Relaxed structures from a DFT study of Cu at the Σ3 (112)[1-10] symmetric tilt grain boundary in fcc Ir

They can include metastable forms and reference structures, such as a clean host or a free molecule. Learned potentials proposed many of the starting structures, and made any amorphous part.

A periodic cell (1 Cu and 127 Ir atoms), relaxed in r2SCAN with the first 16 atoms held:
128
Lattice="5.4376 6.6597 0 -5.4376 6.6597 0 0 0 25.5687" pbc="T T T"
Ir -0.68 1.606 0.54
Ir -3.399 8.266 0.54
Ir -0.68 8.266 0.54
Ir 2.039 8.266 0.54
Ir -4.758 6.097 1.374
Ir -2.039 6.097 1.374
Ir 0.68 6.098 1.374
Ir 3.399 6.097 1.374
Ir -2.039 2.767 24.195
Ir 0.68 2.768 24.195
Ir -2.039 9.427 24.195
Ir 0.68 9.427 24.195
Ir -3.399 4.936 25.029
Ir -0.68 4.936 25.029
Ir 2.039 4.936 25.029
Ir -0.68 11.596 25.029
Ir -0.679 3.861 2.027
Ir 2.04 3.86 2.009
Ir -0.682 10.52 2.009
Ir 2.037 10.52 2.028
Ir 0.68 1.661 2.841
Ir -2.037 8.325 2.845
Ir 0.682 8.32 2.841
Ir 3.4 8.319 2.845
Ir -3.401 6.097 3.698
Ir -0.68 6.097 3.697
Ir 2.039 6.093 3.704
Ir 4.755 6.094 3.704
Ir -2.041 3.885 4.399
Ir 0.679 3.876 4.399
Ir -2.04 10.538 4.402
Ir 0.678 10.537 4.399
Ir -0.681 1.666 5.221
Ir -3.397 8.328 5.217
Ir -0.685 8.328 5.217
Ir 2.037 8.326 5.221
Ir -4.76 6.114 6.041
Ir -2.041 6.115 6.036
Ir 0.678 6.114 6.041
Ir 3.396 6.102 6.051
Ir -0.681 3.881 6.747
Ir 2.036 10.541 6.748
Ir 2.029 3.873 6.756
Ir -0.675 10.533 6.757
Ir 0.684 1.673 7.569
Ir -2.042 8.332 7.571
Ir 0.67 8.332 7.569
Ir 3.396 8.321 7.571
Ir -3.402 6.118 8.387
Ir -0.682 6.119 8.388
Ir 2.038 6.111 8.394
Ir 4.754 6.112 8.395
Ir -2.041 3.9 9.086
Ir 0.659 3.901 9.085
Cu -2.041 10.549 9.074
Ir 0.696 10.562 9.085
Ir -0.686 1.671 9.944
Ir -3.404 8.33 9.936
Ir -0.686 8.329 9.937
Ir 2.034 8.331 9.944
Ir -4.764 6.137 10.763
Ir -2.042 6.137 10.768
Ir 0.679 6.137 10.762
Ir 3.396 6.139 10.77
Ir -0.68 3.888 11.411
Ir 2.044 3.913 11.382
Ir 2.031 10.549 11.411
Ir -0.692 10.572 11.382
Ir 0.678 1.733 12.238
Ir -2.043 8.4 12.229
Ir 0.675 8.391 12.238
Ir 3.395 8.385 12.237
Ir 0.68 5.049 13.311
Ir -2.044 5.055 13.316
Ir 3.394 5.056 13.306
Ir 0.67 11.708 13.312
Ir -3.404 7.218 14.144
Ir -0.681 7.218 14.143
Ir 2.036 7.223 14.151
Ir 4.754 7.223 14.151
Ir -2.042 2.798 14.784
Ir 0.678 2.798 14.79
Ir -2.042 9.457 14.787
Ir 0.675 9.458 14.791
Ir -3.403 4.995 15.617
Ir -0.684 4.996 15.617
Ir 2.035 4.995 15.616
Ir -0.685 11.655 15.617
Ir -4.76 7.225 16.473
Ir -2.042 7.223 16.473
Ir 0.676 7.225 16.473
Ir 3.396 7.224 16.474
Ir -0.683 2.781 17.175
Ir 2.037 2.781 17.174
Ir -0.684 9.441 17.174
Ir 2.037 9.441 17.175
Ir -2.041 4.994 17.996
Ir 0.679 4.993 17.993
Ir 3.397 4.994 17.993
Ir 0.677 11.653 17.994
Ir -3.401 7.206 18.814
Ir -0.682 7.206 18.814
Ir 2.037 7.206 18.813
Ir 4.755 7.206 18.813
Ir -2.041 2.783 19.528
Ir 0.678 2.782 19.529
Ir -2.041 9.442 19.529
Ir 0.678 9.442 19.529
Ir -3.401 4.995 20.347
Ir -0.682 4.995 20.347
Ir 2.037 4.995 20.348
Ir -0.682 11.654 20.348
Ir -4.759 7.207 21.168
Ir -2.041 7.206 21.169
Ir 0.678 7.207 21.168
Ir 3.397 7.206 21.168
Ir -0.681 2.763 21.868
Ir 2.038 2.763 21.868
Ir -0.681 9.422 21.868
Ir 2.038 9.423 21.868
Ir -2.039 4.992 22.726
Ir 0.68 4.993 22.724
Ir 3.399 4.991 22.724
Ir 0.68 11.652 22.724
Ir -3.4 7.191 23.555
Ir -0.68 7.191 23.556
Ir 2.039 7.191 23.556
Ir 4.757 7.191 23.556

A periodic cell (1 Cu and 127 Ir atoms), relaxed in r2SCAN with the first 16 atoms held:
128
Lattice="5.4376 6.6597 0 -5.4376 6.6597 0 0 0 25.5687" pbc="T T T"
Ir -0.68 1.606 0.54
Ir -3.399 8.266 0.54
Ir -0.68 8.266 0.54
Ir 2.039 8.266 0.54
Ir -4.758 6.097 1.374
Ir -2.039 6.097 1.374
Ir 0.68 6.098 1.374
Ir 3.399 6.097 1.374
Ir -2.039 2.767 24.195
Ir 0.68 2.768 24.195
Ir -2.039 9.427 24.195
Ir 0.68 9.427 24.195
Ir -3.399 4.936 25.029
Ir -0.68 4.936 25.029
Ir 2.039 4.936 25.029
Ir -0.68 11.596 25.029
Ir -0.681 3.862 2.011
Ir 2.038 3.861 2.01
Ir -0.68 10.521 2.01
Ir 2.039 10.521 2.011
Ir 0.681 1.665 2.841
Ir -2.037 8.321 2.842
Ir 0.683 8.324 2.841
Ir 3.401 8.32 2.841
Ir -3.403 6.095 3.706
Ir -0.679 6.096 3.707
Ir 2.039 6.096 3.697
Ir 4.755 6.095 3.697
Ir -2.04 3.875 4.393
Ir 0.678 3.878 4.392
Ir -2.04 10.539 4.396
Ir 0.679 10.537 4.393
Ir -0.682 1.667 5.219
Ir -3.4 8.33 5.214
Ir -0.682 8.33 5.214
Ir 2.039 8.327 5.22
Ir -4.757 6.115 6.03
Ir -2.041 6.124 6.042
Ir 0.675 6.115 6.029
Ir 3.397 6.116 6.04
Ir -0.682 3.883 6.749
Ir 2.039 3.882 6.747
Ir -0.684 10.542 6.747
Ir 2.038 10.543 6.749
Ir 0.675 1.665 7.569
Ir -2.041 8.335 7.575
Ir 0.68 8.325 7.569
Ir 3.397 8.323 7.58
Ir -3.404 6.119 8.388
Ir -0.678 6.119 8.388
Ir 2.038 6.109 8.386
Ir 4.754 6.109 8.386
Ir -2.042 3.9 9.085
Ir 0.684 3.902 9.089
Ir -2.041 10.569 9.084
Ir 0.671 10.562 9.089
Ir -0.684 1.669 9.941
Ir -3.406 8.335 9.94
Ir -0.684 8.335 9.939
Ir 2.032 8.328 9.941
Ir -4.757 6.133 10.766
Ir -2.042 6.136 10.775
Ir 0.673 6.134 10.767
Cu 3.396 6.142 10.822
Ir -0.684 3.897 11.406
Ir 2.031 3.902 11.408
Ir -0.68 10.562 11.408
Ir 2.035 10.557 11.406
Ir 0.673 1.738 12.237
Ir -2.043 8.399 12.237
Ir 0.678 8.398 12.237
Ir 3.395 8.397 12.247
Ir -2.044 5.049 13.323
Ir 3.394 5.021 13.326
Ir 0.68 5.051 13.32
Ir 0.67 11.711 13.32
Ir -3.403 7.218 14.149
Ir -0.683 7.218 14.149
Ir 2.039 7.213 14.142
Ir 4.75 7.213 14.142
Ir -2.042 2.794 14.796
Ir 0.673 2.791 14.79
Ir -2.043 9.449 14.803
Ir 0.679 9.451 14.79
Ir -3.403 4.993 15.622
Ir -0.684 4.994 15.623
Ir 2.034 4.994 15.628
Ir -0.684 11.654 15.629
Ir -4.76 7.222 16.475
Ir -2.042 7.226 16.472
Ir 0.676 7.222 16.474
Ir 3.396 7.222 16.473
Ir -0.683 2.779 17.178
Ir 2.035 2.778 17.181
Ir -0.68 9.438 17.181
Ir 2.037 9.439 17.178
Ir -2.041 4.992 17.999
Ir 0.678 4.991 17.999
Ir 3.397 4.991 17.998
Ir 0.677 11.651 17.999
Ir -3.401 7.204 18.815
Ir -0.682 7.204 18.815
Ir 2.036 7.203 18.815
Ir 4.756 7.203 18.815
Ir -2.041 2.779 19.531
Ir 0.676 2.78 19.532
Ir -2.041 9.441 19.532
Ir 0.679 9.44 19.532
Ir -3.401 4.994 20.35
Ir -0.682 4.994 20.35
Ir 2.037 4.994 20.351
Ir -0.682 11.653 20.351
Ir -4.76 7.206 21.169
Ir -2.04 7.206 21.169
Ir 0.678 7.206 21.169
Ir 3.397 7.206 21.17
Ir -0.681 2.762 21.87
Ir 2.037 2.762 21.87
Ir -0.681 9.422 21.87
Ir 2.038 9.422 21.87
Ir -2.039 4.992 22.726
Ir 0.679 4.992 22.726
Ir 3.399 4.992 22.726
Ir 0.681 11.651 22.727
Ir -3.4 7.19 23.557
Ir -0.681 7.19 23.557
Ir 2.038 7.19 23.557
Ir 4.757 7.19 23.557

A periodic cell (1 Cu and 127 Ir atoms), relaxed in r2SCAN with the first 16 atoms held:
128
Lattice="5.4376 6.6597 0 -5.4376 6.6597 0 0 0 25.5687" pbc="T T T"
Ir -0.68 1.606 0.54
Ir -3.399 8.266 0.54
Ir -0.68 8.266 0.54
Ir 2.039 8.266 0.54
Ir -4.758 6.097 1.374
Ir -2.039 6.097 1.374
Ir 0.68 6.098 1.374
Ir 3.399 6.097 1.374
Ir -2.039 2.767 24.195
Ir 0.68 2.768 24.195
Ir -2.039 9.427 24.195
Ir 0.68 9.427 24.195
Ir -3.399 4.936 25.029
Ir -0.68 4.936 25.029
Ir 2.039 4.936 25.029
Ir -0.68 11.596 25.029
Ir -0.68 3.859 2.011
Ir 2.039 3.859 2.012
Ir -0.681 10.519 2.012
Ir 2.038 10.519 2.013
Ir 0.682 1.66 2.844
Ir -2.037 8.322 2.843
Ir 0.682 8.32 2.844
Ir 3.4 8.321 2.841
Ir -3.4 6.091 3.698
Ir -0.681 6.092 3.699
Ir 2.039 6.094 3.699
Ir 4.755 6.094 3.699
Ir -2.04 3.872 4.396
Ir 0.678 3.876 4.396
Ir -2.04 10.533 4.395
Ir 0.678 10.536 4.396
Ir -0.678 1.661 5.229
Ir -3.399 8.322 5.217
Ir -0.682 8.322 5.217
Ir 2.034 8.321 5.229
Ir -4.762 6.107 6.034
Ir -2.041 6.108 6.035
Ir 0.68 6.106 6.034
Ir 3.397 6.106 6.038
Ir -0.681 3.874 6.747
Ir 2.036 10.533 6.747
Ir 2.039 3.871 6.755
Ir -0.684 10.531 6.754
Ir 0.679 1.656 7.576
Ir -2.042 8.32 7.569
Ir 0.675 8.315 7.577
Ir 3.396 8.329 7.571
Ir -3.398 6.106 8.388
Ir -0.686 6.106 8.387
Ir 2.035 6.107 8.392
Ir 4.757 6.107 8.392
Ir -2.041 3.893 9.09
Ir 0.681 3.885 9.087
Ir -2.042 10.542 9.105
Ir 0.674 10.544 9.087
Ir -0.685 1.666 9.943
Ir -3.41 8.311 9.947
Ir -0.678 8.312 9.946
Ir 2.034 8.326 9.943
Ir -2.042 6.103 10.732
Ir -4.755 6.127 10.776
Ir 0.67 6.127 10.776
Ir 3.396 6.119 10.773
Ir -0.678 3.887 11.417
Ir 2.036 3.885 11.413
Ir -0.684 10.544 11.412
Ir 2.029 10.547 11.417
Ir 0.664 1.723 12.24
Ir 0.688 8.383 12.239
Ir 3.395 8.38 12.245
Cu -2.042 8.381 12.251
Ir 3.394 5.042 13.325
Ir -2.044 5.081 13.315
Ir 0.677 5.064 13.323
Ir 0.673 11.724 13.323
Ir -3.4 7.247 14.149
Ir -0.686 7.246 14.149
Ir 2.031 7.224 14.158
Ir 4.757 7.224 14.158
Ir -2.042 2.809 14.789
Ir 0.679 2.806 14.778
Ir -2.042 9.462 14.844
Ir 0.674 9.465 14.778
Ir -3.401 5.003 15.619
Ir -0.686 5.003 15.619
Ir 2.032 5.002 15.626
Ir -0.682 11.662 15.626
Ir -4.758 7.23 16.475
Ir -2.041 7.239 16.468
Ir 0.674 7.231 16.475
Ir 3.396 7.231 16.478
Ir -0.682 2.791 17.173
Ir 2.034 2.788 17.187
Ir -0.68 9.447 17.187
Ir 2.036 9.451 17.172
Ir -2.041 5 17.998
Ir 0.675 5 18
Ir 3.396 5.001 17.998
Ir 0.68 11.66 18
Ir -3.4 7.21 18.818
Ir -0.683 7.21 18.818
Ir 2.034 7.213 18.81
Ir 4.758 7.213 18.809
Ir -2.041 2.785 19.53
Ir 0.677 2.788 19.529
Ir -2.041 9.447 19.534
Ir 0.679 9.448 19.529
Ir -3.401 4.998 20.351
Ir -0.682 4.998 20.35
Ir 2.038 5.001 20.351
Ir -0.683 11.661 20.351
Ir -4.759 7.211 21.167
Ir -2.04 7.21 21.173
Ir 0.679 7.211 21.168
Ir 3.397 7.211 21.17
Ir -0.682 2.766 21.871
Ir 2.037 2.767 21.868
Ir -0.68 9.427 21.868
Ir 2.038 9.425 21.871
Ir -2.039 4.995 22.726
Ir 0.68 4.994 22.726
Ir 3.399 4.994 22.726
Ir 0.68 11.653 22.726
Ir -3.4 7.191 23.558
Ir -0.68 7.191 23.558
Ir 2.039 7.192 23.556
Ir 4.757 7.192 23.556

A periodic cell (1 Cu and 127 Ir atoms), relaxed in r2SCAN with the first 16 atoms held:
128
Lattice="5.4376 6.6597 0 -5.4376 6.6597 0 0 0 25.5687" pbc="T T T"
Ir -0.68 1.606 0.54
Ir -3.399 8.266 0.54
Ir -0.68 8.266 0.54
Ir 2.039 8.266 0.54
Ir -4.758 6.097 1.374
Ir -2.039 6.097 1.374
Ir 0.68 6.098 1.374
Ir 3.399 6.097 1.374
Ir -2.039 2.767 24.195
Ir 0.68 2.768 24.195
Ir -2.039 9.427 24.195
Ir 0.68 9.427 24.195
Ir -3.399 4.936 25.029
Ir -0.68 4.936 25.029
Ir 2.039 4.936 25.029
Ir -0.68 11.596 25.029
Ir -0.68 3.861 2.013
Ir 2.039 3.86 2.016
Ir -0.68 10.521 2.013
Ir 2.038 10.52 2.017
Ir 0.681 1.663 2.844
Ir -2.037 8.321 2.844
Ir 0.681 8.321 2.843
Ir 3.401 8.323 2.845
Ir -3.401 6.095 3.702
Ir -0.681 6.09 3.7
Ir 2.039 6.095 3.702
Ir 4.757 6.09 3.703
Ir -2.046 3.876 4.408
Ir 0.683 3.876 4.408
Ir -2.04 10.534 4.398
Ir 0.678 10.534 4.398
Ir -0.681 1.664 5.221
Ir -3.402 8.323 5.219
Ir -0.682 8.324 5.226
Ir 2.039 8.323 5.219
Ir -4.761 6.11 6.043
Ir -2.042 6.111 6.036
Ir 0.679 6.111 6.036
Ir 3.397 6.109 6.043
Ir -0.682 3.885 6.76
Ir 2.038 3.876 6.757
Ir -0.682 10.536 6.764
Ir 2.035 10.536 6.758
Ir 0.677 1.663 7.572
Ir -2.038 8.325 7.573
Ir 0.674 8.325 7.573
Ir 3.395 8.322 7.572
Ir -3.404 6.11 8.402
Ir -0.682 6.109 8.394
Ir 2.039 6.11 8.402
Ir 4.755 6.096 8.412
Ir -2.043 3.897 9.087
Ir 0.679 3.896 9.086
Ir -2.047 10.542 9.109
Ir 0.682 10.543 9.109
Ir -0.686 1.66 9.948
Ir -0.685 8.319 9.931
Ir -3.397 8.324 9.954
Ir 2.027 8.323 9.955
Ir -4.762 6.13 10.769
Ir -2.04 6.139 10.788
Ir 0.674 6.139 10.787
Ir 3.397 6.129 10.77
Ir -0.684 3.895 11.412
Ir 2.006 3.884 11.41
Ir 2.064 10.544 11.41
Cu -0.683 10.57 11.403
Ir 0.674 1.727 12.25
Ir -2.044 8.422 12.232
Ir 0.677 8.422 12.232
Ir 3.397 8.386 12.25
Ir -2.048 5.061 13.322
Ir 0.678 5.061 13.322
Ir 3.398 5.055 13.3
Ir 0.671 11.714 13.302
Ir -3.394 7.222 14.143
Ir -0.683 7.234 14.134
Ir 2.027 7.222 14.143
Ir 4.753 7.208 14.145
Ir -2.042 2.803 14.789
Ir 0.676 2.803 14.788
Ir -2.045 9.456 14.781
Ir 0.679 9.456 14.782
Ir -3.405 4.995 15.614
Ir -0.684 5 15.619
Ir 2.037 4.995 15.613
Ir -0.685 11.652 15.6
Ir -4.758 7.224 16.466
Ir -2.04 7.228 16.476
Ir 0.675 7.228 16.475
Ir 3.393 7.224 16.466
Ir -0.682 2.781 17.172
Ir 2.037 2.78 17.174
Ir -0.683 9.444 17.171
Ir 2.036 9.44 17.174
Ir -2.044 4.994 17.987
Ir 0.681 4.994 17.987
Ir 3.398 4.994 17.992
Ir 0.677 11.653 17.992
Ir -3.402 7.207 18.81
Ir -0.682 7.205 18.813
Ir 2.037 7.207 18.81
Ir 4.755 7.206 18.809
Ir -2.04 2.783 19.528
Ir 0.677 2.784 19.528
Ir -2.041 9.443 19.528
Ir 0.678 9.443 19.528
Ir -3.4 4.995 20.346
Ir -0.682 4.996 20.346
Ir 2.036 4.995 20.346
Ir -0.682 11.655 20.346
Ir -4.759 7.207 21.166
Ir -2.04 7.207 21.166
Ir 0.678 7.207 21.166
Ir 3.396 7.207 21.165
Ir -0.681 2.764 21.867
Ir 2.038 2.764 21.867
Ir -0.681 9.422 21.867
Ir 2.037 9.423 21.868
Ir -2.04 4.992 22.724
Ir 0.682 4.992 22.724
Ir 3.4 4.993 22.725
Ir 0.68 11.653 22.724
Ir -3.4 7.191 23.554
Ir -0.681 7.191 23.555
Ir 2.039 7.191 23.555
Ir 4.757 7.19 23.556

A periodic cell (1 Cu and 127 Ir atoms), relaxed in r2SCAN with the first 16 atoms held:
128
Lattice="5.4376 6.6597 0 -5.4376 6.6597 0 0 0 25.5687" pbc="T T T"
Ir -0.68 1.606 0.54
Ir -3.399 8.266 0.54
Ir -0.68 8.266 0.54
Ir 2.039 8.266 0.54
Ir -4.758 6.097 1.374
Ir -2.039 6.097 1.374
Ir 0.68 6.098 1.374
Ir 3.399 6.097 1.374
Ir -2.039 2.767 24.195
Ir 0.68 2.768 24.195
Ir -2.039 9.427 24.195
Ir 0.68 9.427 24.195
Ir -3.399 4.936 25.029
Ir -0.68 4.936 25.029
Ir 2.039 4.936 25.029
Ir -0.68 11.596 25.029
Ir -0.68 3.859 2.012
Ir 2.038 3.861 2.013
Ir -0.68 10.519 2.009
Ir 2.039 10.521 2.013
Ir 0.686 1.661 2.848
Ir -2.036 8.32 2.841
Ir 0.682 8.32 2.841
Ir 3.397 8.32 2.848
Ir -3.401 6.092 3.699
Ir -0.681 6.093 3.701
Ir 2.039 6.092 3.699
Ir 4.757 6.093 3.699
Ir -2.04 3.877 4.393
Ir 0.679 3.877 4.393
Ir -2.039 10.535 4.398
Ir 0.678 10.535 4.398
Ir -0.681 1.673 5.221
Ir -3.398 8.323 5.219
Ir -0.681 8.324 5.22
Ir 2.036 8.323 5.22
Ir -4.758 6.11 6.037
Ir -2.038 6.113 6.034
Ir 0.676 6.113 6.033
Ir 3.395 6.11 6.037
Ir -0.681 3.88 6.757
Ir 2.038 3.875 6.752
Ir -0.682 10.53 6.763
Ir 2.037 10.534 6.752
Ir 0.68 1.663 7.564
Ir -2.048 8.316 7.572
Ir 0.684 8.316 7.572
Ir 3.394 8.323 7.564
Ir -3.391 6.112 8.392
Ir -0.682 6.113 8.402
Ir 2.027 6.113 8.392
Ir 4.756 6.106 8.397
Ir -2.042 3.893 9.086
Ir 0.679 3.893 9.087
Ir -2.041 10.55 9.089
Ir 0.676 10.548 9.089
Ir -0.685 1.664 9.941
Ir -3.415 8.318 9.938
Cu -0.684 8.317 9.899
Ir 2.046 8.318 9.937
Ir -4.765 6.12 10.774
Ir -2.052 6.125 10.768
Ir 0.688 6.125 10.767
Ir 3.401 6.12 10.774
Ir -0.683 3.892 11.405
Ir 2.045 3.881 11.409
Ir -0.683 10.506 11.418
Ir 2.027 10.541 11.408
Ir 0.676 1.717 12.242
Ir -2.038 8.371 12.207
Ir 0.674 8.37 12.208
Ir 3.396 8.377 12.242
Ir -2.04 5.056 13.318
Ir 0.673 5.056 13.318
Ir 3.398 5.055 13.321
Ir 0.672 11.714 13.321
Ir -3.391 7.231 14.148
Ir -0.683 7.231 14.139
Ir 2.026 7.231 14.148
Ir 4.755 7.221 14.155
Ir -2.044 2.802 14.791
Ir 0.679 2.802 14.791
Ir -2.04 9.464 14.795
Ir 0.675 9.464 14.796
Ir -3.403 5.005 15.616
Ir -0.684 5.001 15.62
Ir 2.035 5.005 15.617
Ir -0.683 11.664 15.624
Ir -4.759 7.231 16.476
Ir -2.041 7.232 16.475
Ir 0.677 7.232 16.475
Ir 3.395 7.23 16.476
Ir -0.682 2.786 17.176
Ir 2.036 2.788 17.177
Ir -0.682 9.446 17.176
Ir 2.038 9.448 17.177
Ir -2.041 4.998 17.995
Ir 0.678 4.998 17.995
Ir 3.396 4.998 17.998
Ir 0.679 11.658 17.997
Ir -3.399 7.211 18.815
Ir -0.682 7.208 18.817
Ir 2.036 7.21 18.815
Ir 4.756 7.21 18.817
Ir -2.04 2.787 19.53
Ir 0.678 2.786 19.53
Ir -2.039 9.446 19.529
Ir 0.677 9.446 19.529
Ir -3.4 4.998 20.35
Ir 2.037 4.998 20.35
Ir -0.682 11.658 20.35
Ir -0.681 4.998 20.35
Ir -4.759 7.21 21.169
Ir -2.04 7.21 21.17
Ir 0.679 7.21 21.17
Ir 3.397 7.209 21.169
Ir -0.681 2.766 21.869
Ir 2.037 2.766 21.87
Ir -0.681 9.425 21.869
Ir 2.038 9.426 21.869
Ir -2.038 4.993 22.726
Ir 0.68 4.994 22.726
Ir 3.4 4.994 22.726
Ir 0.68 11.654 22.726
Ir -3.399 7.191 23.556
Ir -0.68 7.192 23.557
Ir 2.039 7.191 23.557
Ir 4.757 7.192 23.557

A slab (1 Cu and 128 Ir atoms), relaxed in r2SCAN with the first 16 atoms held:
129
Lattice="5.4376 6.6597 0 -5.4376 6.6597 0 0 0 37.24" pbc="T T F"
Ir -2.042 2.775 17.245
Ir 0.677 2.776 17.245
Ir -2.042 9.435 17.245
Ir 0.677 9.435 17.245
Ir -3.402 4.942 18.081
Ir -0.683 4.942 18.081
Ir 2.036 4.942 18.081
Ir -0.683 11.602 18.081
Ir -0.683 1.612 19.157
Ir -3.402 8.273 19.157
Ir -0.683 8.272 19.157
Ir 2.036 8.272 19.157
Ir -4.761 6.105 19.993
Ir -2.042 6.105 19.993
Ir 0.677 6.106 19.993
Ir 3.396 6.105 19.993
Cu -0.685 2.956 5.786
Ir -2.042 5.075 6.479
Ir 0.671 5.074 6.479
Ir 3.398 5.098 6.489
Ir 0.669 11.757 6.489
Ir -3.394 7.214 7.199
Ir -0.685 7.218 7.2
Ir 2.023 7.213 7.199
Ir 4.753 7.242 7.163
Ir -2.033 9.424 7.842
Ir 0.663 9.425 7.841
Ir -2.083 2.764 7.869
Ir 0.713 2.765 7.869
Ir -3.409 4.986 8.711
Ir -0.687 4.993 8.723
Ir 2.037 4.986 8.712
Ir -0.686 11.647 8.717
Ir -4.767 7.242 9.515
Ir -2.047 7.238 9.521
Ir 0.674 7.238 9.521
Ir 3.395 7.242 9.514
Ir -0.685 2.786 10.238
Ir 2.035 2.787 10.23
Ir -0.685 9.44 10.241
Ir 2.032 9.447 10.23
Ir -2.044 4.992 11.042
Ir 0.675 4.992 11.042
Ir 3.395 4.989 11.045
Ir 0.674 11.649 11.046
Ir 2.035 7.21 11.85
Ir 4.753 7.21 11.848
Ir -3.404 7.21 11.851
Ir -0.685 7.212 11.851
Ir -2.046 2.787 12.586
Ir 0.679 2.787 12.586
Ir -2.039 9.445 12.592
Ir 0.672 9.445 12.592
Ir -3.404 5.005 13.408
Ir -0.685 5.006 13.407
Ir 2.034 5.005 13.408
Ir -0.685 11.666 13.406
Ir -4.762 7.215 14.213
Ir -2.044 7.215 14.212
Ir 0.678 7.215 14.212
Ir 3.395 7.215 14.213
Ir -0.683 2.771 14.917
Ir 2.035 2.772 14.918
Ir -0.683 9.431 14.925
Ir 2.036 9.431 14.919
Ir -2.042 5.003 15.781
Ir 0.677 5.003 15.78
Ir 3.397 5.003 15.782
Ir 0.677 11.663 15.782
Ir -3.402 7.196 16.607
Ir -0.683 7.196 16.609
Ir 2.036 7.196 16.607
Ir 4.755 7.197 16.608
Ir -0.683 3.867 20.629
Ir 2.036 3.867 20.629
Ir -0.683 10.527 20.628
Ir 2.036 10.527 20.629
Ir 0.677 1.674 21.456
Ir -2.042 8.333 21.456
Ir 0.677 8.333 21.456
Ir 3.396 8.333 21.456
Ir -3.402 6.102 22.32
Ir -0.683 6.102 22.32
Ir 2.035 6.102 22.32
Ir 4.754 6.102 22.32
Ir -2.043 3.886 23.021
Ir 0.676 3.886 23.021
Ir -2.042 10.545 23.021
Ir 0.676 10.545 23.021
Ir -0.685 1.677 23.828
Ir -3.404 8.337 23.829
Ir -0.685 8.337 23.829
Ir 2.034 8.337 23.828
Ir -4.762 6.118 24.653
Ir -2.043 6.118 24.653
Ir 0.676 6.118 24.653
Ir 3.395 6.118 24.653
Ir -0.684 3.882 25.384
Ir 2.034 3.882 25.384
Ir -0.684 10.542 25.384
Ir 2.034 10.542 25.384
Ir 0.675 1.663 26.196
Ir -2.044 8.323 26.196
Ir 0.675 8.323 26.196
Ir 3.394 8.323 26.196
Ir -3.404 6.117 27.006
Ir -0.685 6.117 27.006
Ir 2.033 6.117 27.006
Ir 4.752 6.117 27.006
Ir -2.045 3.913 27.709
Ir 0.673 3.913 27.709
Ir -2.045 10.573 27.709
Ir 0.674 10.573 27.709
Ir -0.686 1.656 28.522
Ir -3.405 8.315 28.522
Ir -0.686 8.315 28.522
Ir 2.032 8.315 28.522
Ir -4.763 6.099 29.401
Ir -2.045 6.099 29.401
Ir 0.674 6.099 29.402
Ir 3.393 6.099 29.401
Ir -0.685 3.9 30.027
Ir 2.034 3.9 30.027
Ir -0.685 10.559 30.027
Ir 2.034 10.559 30.027
Ir 0.674 1.77 30.742
Ir -2.045 8.429 30.742
Ir 0.674 8.429 30.742
Ir 3.393 8.429 30.743
